Relaxed crystal structures

PbHgF6 (R-3), relaxed in r2SCAN+rVV10:
{"group": "R-3", "cell": {"a": 5.172, "c": 15.815}, "sites": [["Pb", "3a", 0, 0, 0], ["Hg", "3b", 0, 0, 0.5], ["F", "18f", 0.0135, 0.3303, 0.9222]]}

PbPtF6 (R-3m), relaxed in r2SCAN+rVV10:
{"group": "R-3m", "cell": {"a": 7.232, "c": 7.067}, "sites": [["Pt", "3a", 0, 0, 0], ["Pb", "3b", 0, 0, 0.5], ["F", "18h", 0.1192, -0.1192, 0.175]]}

PbPdF4 (I4/mcm), relaxed in r2SCAN+rVV10:
{"group": "I4/mcm", "cell": {"a": 5.86, "c": 10.741}, "sites": [["Pb", "4a", 0, 0, 0.25], ["Pd", "4d", 0, 0.5, 0], ["F", "16l", 0.1696, 0.6696, 0.1302]]}

PbPdF6 (R-3m), relaxed in r2SCAN+rVV10:
{"group": "R-3m", "cell": {"a": 7.228, "c": 6.956}, "sites": [["Pd", "3a", 0, 0, 0], ["Pb", "3b", 0, 0, 0.5], ["F", "18h", 0.1193, -0.1193, 0.1715]]}

PbPtF4 (I4/mcm), relaxed in r2SCAN+rVV10:
{"group": "I4/mcm", "cell": {"a": 5.971, "c": 10.542}, "sites": [["Pb", "4a", 0, 0, 0.25], ["Pt", "4d", 0, 0.5, 0], ["F", "16l", 0.1642, 0.6642, 0.1351]]}

PbPdF8 (P-1), relaxed in r2SCAN+rVV10:
{"group": "P-1", "cell": {"a": 5.258, "b": 5.053, "c": 5.208, "alpha": 89.96, "beta": 68.42, "gamma": 96}, "sites": [["Pd", "1a", 0, 0, 0], ["Pb", "1e", 0.5, 0.5, 0], ["F", "2i", 0.1631, 0.1556, 0.2453], ["F", "2i", 0.6707, 0.1672, 0.1754], ["F", "2i", 0.8198, 0.674, 0.2022], ["F", "2i", 0.2821, 0.6609, 0.3399]]}

PbNiF8 (P-1), relaxed in r2SCAN+rVV10:
{"group": "P-1", "cell": {"a": 5.087, "b": 4.888, "c": 4.954, "alpha": 88.76, "beta": 79.63, "gamma": 96.84}, "sites": [["Ni", "1a", 0, 0, 0], ["Pb", "1e", 0.5, 0.5, 0], ["F", "2i", 0.1888, 0.1419, 0.2424], ["F", "2i", 0.7114, 0.15, 0.1591], ["F", "2i", 0.8741, 0.6865, 0.191], ["F", "2i", 0.3513, 0.6497, 0.3486]]}

PbNiF8 (R-3), relaxed in r2SCAN+rVV10:
{"group": "R-3", "cell": {"a": 6.135, "c": 10.462}, "sites": [["Ni", "3a", 0, 0, 0], ["Pb", "3b", 0, 0, 0.5], ["F", "18f", 0.2034, 0.2558, 0.1008], ["F", "6c", 0, 0, 0.3142]]}

PbPtF8 (P-1), relaxed in r2SCAN+rVV10:
{"group": "P-1", "cell": {"a": 5.305, "b": 5.106, "c": 5.215, "alpha": 89.83, "beta": 67.03, "gamma": 95.75}, "sites": [["Pt", "1a", 0, 0, 0], ["Pb", "1e", 0.5, 0.5, 0], ["F", "2i", 0.1655, 0.1548, 0.2435], ["F", "2i", 0.6681, 0.1718, 0.1815], ["F", "2i", 0.8101, 0.6733, 0.2047], ["F", "2i", 0.2708, 0.6626, 0.3393]]}

PbPtF8 (R-3), no spin, relaxed in r2SCAN+rVV10:
{"group": "R-3", "cell": {"a": 6.32, "c": 10.681}, "sites": [["Pt", "3a", 0, 0, 0], ["Pb", "3b", 0, 0, 0.5], ["F", "18f", 0.2188, 0.2688, 0.1077], ["F", "6c", 0, 0, 0.3169]]}

PbPtF8 (C2), relaxed in r2SCAN:
{"group": "I2", "cell": {"a": 6.571, "b": 5.717, "c": 7.115, "beta": 88.59}, "sites": [["Pt", "2a", 0, 0, 0], ["Pb", "2b", 0, 0.171, 0.5], ["F", "4c", -0.0328, 0.2389, 0.203], ["F", "4c", -0.0309, 0.7943, 0.2074], ["F", "4c", 0.2974, -0.0064, 0.0204], ["F", "4c", 0.2415, 0.5017, 0.0436]]}

PbPtF8 (P1), relaxed in r2SCAN:
{"group": "P1", "cell": {"a": 5.436, "b": 5.747, "c": 5.676, "alpha": 109.75, "beta": 118.56, "gamma": 101.22}, "sites": [["Pt", "1a", 0, 0, 0], ["Pb", "1a", 0.6514, 0.4836, 0.1596], ["F", "1a", 0.4591, 0.1662, 0.2259], ["F", "1a", 0.0097, 0.8299, 0.2545], ["F", "1a", 0.0421, 0.1884, 0.7918], ["F", "1a", 0.568, 0.8377, 0.804], ["F", "1a", 0.0191, 0.3217, 0.2917], ["F", "1a", 0.9705, 0.6831, 0.6933], ["F", "1a", 0.4631, 0.7241, 0.2648], ["F", "1a", 0.5572, 0.297, 0.7443]]}

PbPtF8 (C2), relaxed in r2SCAN+rVV10:
{"group": "I2", "cell": {"a": 6.548, "b": 5.512, "c": 7.027, "beta": 88.89}, "sites": [["Pt", "2a", 0, 0, 0], ["Pb", "2b", 0, 0.1526, 0.5], ["F", "4c", -0.039, 0.2445, 0.2046], ["F", "4c", -0.035, 0.7918, 0.2141], ["F", "4c", 0.298, -0.007, 0.0233], ["F", "4c", 0.2339, 0.4976, 0.051]]}
